Relaxed crystal structures

Na5SbO5 (C2/c), relaxed in r2SCAN:
{"group": "C2/c", "cell": {"a": 6.319, "b": 9.979, "c": 10.228, "beta": 108.61}, "sites": [["Sb", "4e", 0, 0.1557, 0.25], ["Na", "4e", 0, 0.5813, 0.25], ["Na", "8f", 0.1647, 0.1016, 0.5778], ["Na", "8f", 0.6311, 0.1325, 0.5515], ["O", "4e", 0, 0.3484, 0.25], ["O", "8f", 0.2736, 0.091, 0.3863], ["O", "8f", 0.1516, 0.1387, 0.1057]]}

Na3CdSbO5 (P-1), relaxed in r2SCAN:
{"group": "P-1", "cell": {"a": 5.679, "b": 8.526, "c": 5.739, "alpha": 101.65, "beta": 101.33, "gamma": 109.25}, "sites": [["Na", "1a", 0, 0, 0], ["Na", "1g", 0, 0.5, 0.5], ["Na", "2i", 0.8114, 0.5982, 0.0089], ["Na", "2i", 0.6116, 0.2025, 0.0042], ["Cd", "2i", 0.1977, 0.8969, 0.5018], ["Sb", "2i", 0.4008, 0.3012, 0.4974], ["O", "2i", 0.4059, 0.0862, 0.2796], ["O", "2i", 0.2273, 0.1737, 0.7136], ["O", "2i", 0.746, 0.3401, 0.7167], ["O", "2i", 0.0514, 0.2542, 0.2798], ["O", "2i", 0.5772, 0.4605, 0.3001]]}

Na8CdSb2O10 (P-1), relaxed in r2SCAN:
{"group": "P-1", "cell": {"a": 5.716, "b": 8.789, "c": 5.917, "alpha": 106.02, "beta": 104.25, "gamma": 106.53}, "sites": [["Na", "2i", 0.9593, 0.9218, 0.1206], ["Cd", "1g", 0, 0.5, 0.5], ["Na", "2i", 0.7964, 0.5805, 0.0233], ["Na", "2i", 0.6186, 0.1959, 0.9713], ["Na", "2i", 0.2088, 0.8911, 0.556], ["Sb", "2i", 0.4009, 0.297, 0.4702], ["O", "2i", 0.3873, 0.092, 0.2172], ["O", "2i", 0.2452, 0.1858, 0.6694], ["O", "2i", 0.7604, 0.3455, 0.6949], ["O", "2i", 0.0474, 0.2634, 0.2468], ["O", "2i", 0.5752, 0.4609, 0.3026]]}

Na14Cd3Sb4O20 (P-1), relaxed in r2SCAN:
{"group": "P-1", "cell": {"a": 11.397, "b": 8.672, "c": 5.839, "alpha": 103.99, "beta": 102.6, "gamma": 108.03}, "sites": [["Na", "2i", 0.9833, 0.9068, 0.1025], ["Na", "2i", 0.8959, 0.5729, 0.0269], ["Na", "2i", 0.8009, 0.1858, 0.9869], ["Na", "2i", 0.1027, 0.899, 0.5427], ["Na", "2i", 0.403, 0.6008, 0.0079], ["Na", "2i", 0.3098, 0.2057, -0.0249], ["Na", "2i", 0.6019, 0.9017, 0.5151], ["Cd", "1d", 0.5, 0, 0], ["Cd", "1g", 0, 0.5, 0.5], ["Cd", "1h", 0.5, 0.5, 0.5], ["Sb", "2i", 0.2006, 0.3003, 0.4692], ["Sb", "2i", 0.7006, 0.2934, 0.5024], ["O", "2i", 0.1941, 0.0943, 0.2258], ["O", "2i", 0.1225, 0.1905, 0.6801], ["O", "2i", 0.879, 0.338, 0.7103], ["O", "2i", 0.0242, 0.268, 0.2553], ["O", "2i", 0.7877, 0.4545, 0.3169], ["O", "2i", 0.6949, 0.0816, 0.2605], ["O", "2i", 0.6199, 0.1825, 0.7126], ["O", "2i", 0.3782, 0.3521, 0.6933], ["O", "2i", 0.5261, 0.2552, 0.2695], ["O", "2i", 0.2898, 0.4651, 0.2894]]}

Na14Cd3Sb4O20 (P-1), relaxed in r2SCAN:
{"group": "P-1", "cell": {"a": 11.377, "b": 8.598, "c": 5.93, "alpha": 103.83, "beta": 103.23, "gamma": 107.85}, "sites": [["Na", "2i", 0.9688, 0.8929, 0.0672], ["Na", "2i", 0.8924, 0.5597, 0.037], ["Na", "2i", 0.7986, 0.1867, 0.9863], ["Cd", "2i", 0.1037, 0.8962, 0.5292], ["Na", "2i", 0.4058, 0.6043, 0.006], ["Na", "2i", 0.3174, 0.2023, -0.0099], ["Na", "2i", 0.5979, 0.9039, 0.5127], ["Na", "1d", 0.5, 0, 0], ["Na", "1g", 0, 0.5, 0.5], ["Cd", "1h", 0.5, 0.5, 0.5], ["Sb", "2i", 0.2003, 0.2989, 0.4756], ["Sb", "2i", 0.7008, 0.2981, 0.4993], ["O", "2i", 0.1899, 0.0825, 0.2436], ["O", "2i", 0.1207, 0.1796, 0.6846], ["O", "2i", 0.8807, 0.3379, 0.716], ["O", "2i", 0.0181, 0.2524, 0.272], ["O", "2i", 0.7879, 0.4609, 0.3207], ["O", "2i", 0.7018, 0.0879, 0.2673], ["O", "2i", 0.6229, 0.1902, 0.7097], ["O", "2i", 0.376, 0.3458, 0.6979], ["O", "2i", 0.5265, 0.2632, 0.278], ["O", "2i", 0.2817, 0.4521, 0.2842]]}

Na14Cd3Sb4O20 (P1), relaxed in r2SCAN:
{"group": "P1", "cell": {"a": 11.411, "b": 8.592, "c": 7.282, "alpha": 114.87, "beta": 51.41, "gamma": 109.33}, "sites": [["Na", "1a", 0, 0, 0], ["Na", "1a", 0.4583, 0.9711, 0.0449], ["Na", "1a", 0.8476, 0.3981, 0.1623], ["Na", "1a", 0.6979, 0.4991, 0.5991], ["Na", "1a", 0.1142, 0.3967, 0.0019], ["Na", "1a", 0.7734, 0.1193, 0.9713], ["Na", "1a", 0.881, 0.6182, 0.0121], ["Na", "1a", 0.3782, 0.5861, 0.0458], ["Na", "1a", 0.5721, 0.3776, 0.0295], ["Na", "1a", 0.2859, 0.1736, 0.0184], ["Na", "1a", 0.6658, 0.7837, 0.0361], ["Na", "1a", 0.1742, 0.7805, 0.0108], ["Na", "1a", 0.229, 0.4873, 0.5251], ["Na", "1a", 0.3273, 0.8805, 0.5224], ["Cd", "1a", 0.828, 0.8742, 0.5096], ["Cd", "1a", 0.1333, 0.0858, 0.5194], ["Cd", "1a", 0.624, 0.0839, 0.5268], ["Sb", "1a", 0.9292, 0.2855, 0.5219], ["Sb", "1a", 0.4296, 0.2821, 0.5229], ["Sb", "1a", 0.0293, 0.6837, 0.5209], ["Sb", "1a", 0.5206, 0.6856, 0.5338], ["O", "1a", 0.0404, 0.0727, 0.3088], ["O", "1a", 0.5458, 0.0761, 0.3014], ["O", "1a", 0.911, 0.8912, 0.7372], ["O", "1a", 0.4142, 0.8975, 0.7475], ["O", "1a", 0.7358, 0.1576, 0.7276], ["O", "1a", 0.2349, 0.1601, 0.736], ["O", "1a", 0.2155, 0.8082, 0.3038], ["O", "1a", 0.7163, 0.8116, 0.3169], ["O", "1a", 0.984, 0.3228, 0.7526], ["O", "1a", 0.4871, 0.3219, 0.7497], ["O", "1a", 0.9599, 0.6341, 0.3023], ["O", "1a", 0.4659, 0.6364, 0.3051], ["O", "1a", 0.8664, 0.2369, 0.3011], ["O", "1a", 0.3631, 0.237, 0.307], ["O", "1a", 0.091, 0.7334, 0.74], ["O", "1a", 0.5907, 0.7361, 0.7498], ["O", "1a", 0.1155, 0.444, 0.3307], ["O", "1a", 0.6148, 0.4479, 0.3397], ["O", "1a", 0.8417, 0.5219, 0.7175], ["O", "1a", 0.3403, 0.5224, 0.7257]]}
